Relaxed surfaces of Hf8C3N2 (C2/m)

Miller indices refer to the conventional cell with roughly a = 11.3 Å, b = 6.5 Å, c = 5.7 Å, beta = 109.9°. A slab's termination, or an adsorbate's site, needn't be the most stable one. Unless it was free, the lattice is the bulk crystal's, which may come from another functional.

A (221) slab (15 C, 40 Hf and 10 N atoms), relaxed in r2SCAN:
65
Lattice="6.4782 0 0 0.1285 13.0168 0 0 0 24.2371" pbc="T T F"
C 5.009 11.372 7.423
C 4.901 1.618 7.484
N 1.703 4.923 7.484
C 4.928 4.885 7.501
N 1.775 11.367 7.493
Hf 6.496 3.269 7.644
Hf 3.302 6.369 7.613
Hf 0.17 9.901 7.608
Hf 3.371 3.282 7.672
Hf 0.089 6.396 7.651
Hf 3.379 9.877 7.654
Hf 3.46 12.971 7.664
Hf 6.571 12.975 7.659
N 3.326 3.252 9.846
Hf 1.683 4.859 9.829
C 0.101 6.519 9.831
Hf 1.729 8.17 9.83
C 0.147 9.793 9.827
N 3.379 9.784 9.835
Hf 1.774 11.36 9.85
Hf 5.002 11.362 9.776
Hf 1.708 1.743 9.862
Hf 4.931 1.684 9.857
C 0.072 3.253 9.855
Hf 4.957 4.868 9.853
Hf 5.04 8.199 9.852
Hf 3.347 9.739 12.033
C 1.688 1.63 12.13
N 4.936 1.63 12.132
Hf 0.07 3.192 12.081
Hf 3.323 3.176 12.132
Hf 0.133 6.618 12.105
C 1.767 8.165 12.107
N 4.998 8.164 12.105
Hf 0.175 9.763 12.072
C 1.792 11.406 12.119
Hf 3.28 0.032 12.165
Hf 0.109 0.055 12.204
Hf 3.386 6.602 12.156
N 0.077 0.01 14.402
C 3.308 0.001 14.41
Hf 1.727 1.625 14.407
Hf 4.893 1.596 14.385
C 3.354 3.275 14.406
Hf 1.772 4.935 14.408
Hf 4.976 4.927 14.384
N 0.13 6.543 14.391
C 3.384 6.541 14.382
Hf 1.748 8.051 14.375
Hf 5.003 8.11 14.38
Hf 1.81 11.451 14.387
Hf 5.06 11.449 14.461
Hf 0.153 3.426 16.624
Hf 3.367 3.398 16.586
Hf 0.085 6.512 16.565
Hf 3.438 6.525 16.593
Hf 0.124 9.84 16.574
Hf 3.491 9.836 16.578
Hf 0.205 12.934 16.583
Hf 3.414 12.91 16.629
C 5.006 4.909 16.737
N 1.809 11.445 16.744
N 1.752 4.872 16.753
C 5.033 8.176 16.753
C 5.053 11.439 16.814

A (20-1) slab (9 C, 24 Hf and 6 N atoms), relaxed in r2SCAN with the first 13 atoms held:
39
Lattice="6.4701 0 0 -3.235 6.4526 0 0 0 26.6713" pbc="T T F"
Hf 0 3.266 12.114
Hf 3.235 3.246 12.188
C -1.614 4.824 12.188
C 1.614 4.824 12.188
Hf 3.235 6.403 12.188
Hf 0 6.382 12.261
Hf -1.656 4.841 14.432
Hf 1.656 4.841 14.432
C 3.235 3.196 14.495
N 0 6.429 14.493
N 3.235 6.415 14.496
Hf 1.656 1.55 14.557
Hf 4.814 1.55 14.557
C 1.623 1.633 7.543
C 4.847 1.633 7.543
Hf 0 0.091 7.688
Hf 3.235 0.098 7.666
Hf 3.235 3.147 7.707
Hf 0 3.192 7.717
C 0 0 9.895
Hf 1.599 1.627 9.881
Hf 4.871 1.627 9.881
N 0 3.217 9.913
N 3.235 3.226 9.905
Hf -1.659 4.803 9.93
Hf 1.659 4.803 9.93
Hf 0 0.041 16.763
C 1.627 1.568 16.802
C 4.843 1.568 16.802
Hf 3.235 3.15 16.782
Hf 0 6.412 16.786
Hf 0 3.151 16.881
Hf 1.687 1.597 19.005
Hf 4.783 1.597 19.005
N 3.235 3.147 19.135
Hf -1.537 4.705 19.052
Hf 1.537 4.705 19.052
N 0 3.163 19.245
C 0 6.368 19.21

A (110) slab (6 C, 16 Hf and 4 N atoms), relaxed in r2SCAN:
26
Lattice="5.6478 0 0 -1.9267 6.1851 0 0 0 24.6529" pbc="T T F"
Hf 0.058 3.366 7.625
Hf 0.929 0.26 7.681
N 1.746 2.219 8.202
C 0.859 5.315 8.155
Hf 3.664 1.082 8.861
Hf 2.679 4.222 8.899
C 3.685 6.173 9.566
Hf 0.939 1.94 10.311
Hf -0.055 5.056 10.316
C 2.809 0.846 10.941
N 1.849 3.938 10.942
Hf 3.64 2.807 11.623
Hf 2.695 5.887 11.587
Hf 2.008 0.577 13.03
Hf 1.026 3.682 13.066
C 2.839 2.538 13.712
N 1.872 5.631 13.711
Hf 4.709 1.445 14.342
Hf 3.776 4.513 14.337
C 0.036 3.396 15.087
Hf 1.983 2.302 15.792
Hf 1.042 5.347 15.754
N 3.902 1.165 16.451
C 2.862 4.254 16.498
Hf 5.59 0.018 17.028
Hf -0.929 3.124 16.972

A (111) slab (9 C, 24 Hf and 6 N atoms), relaxed in r2SCAN:
39
Lattice="6.4782 0 0 -1.5512 8.4471 0 0 0 24.6472" pbc="T T F"
Hf 1.73 7.972 7.596
Hf 4.942 7.957 7.673
C 1.654 0.981 7.864
N 4.888 0.97 7.927
Hf 3.219 2.44 8.506
Hf 0.103 2.458 8.498
C 1.678 4.066 8.735
Hf 3.271 5.605 9.231
Hf 0.156 5.631 9.256
C 1.717 7.194 9.643
N 4.946 7.22 9.653
Hf 1.655 0.302 10.108
Hf 4.881 0.277 10.15
Hf 1.696 3.514 11.038
Hf 4.963 3.548 11.071
N 0.091 5.048 11.419
C 3.331 5.04 11.42
Hf 1.743 6.585 11.827
Hf 4.918 6.586 11.779
C 3.359 8.169 12.324
Hf 0.049 1.307 12.82
Hf 3.352 1.305 12.868
N 1.701 2.844 13.228
C 4.939 2.851 13.227
Hf 3.307 4.343 13.577
Hf 0.096 4.377 13.61
Hf 0.137 7.589 14.54
Hf 3.389 7.615 14.498
C 0.075 0.698 15.004
N 3.324 0.671 14.994
Hf 1.636 2.261 15.391
Hf 4.999 2.286 15.416
C 0.114 3.826 15.913
Hf 1.689 5.434 16.149
Hf 5.052 5.452 16.141
N 3.382 6.922 16.721
C 0.138 6.911 16.783
Hf 1.777 8.382 16.974
Hf -1.489 8.366 17.052
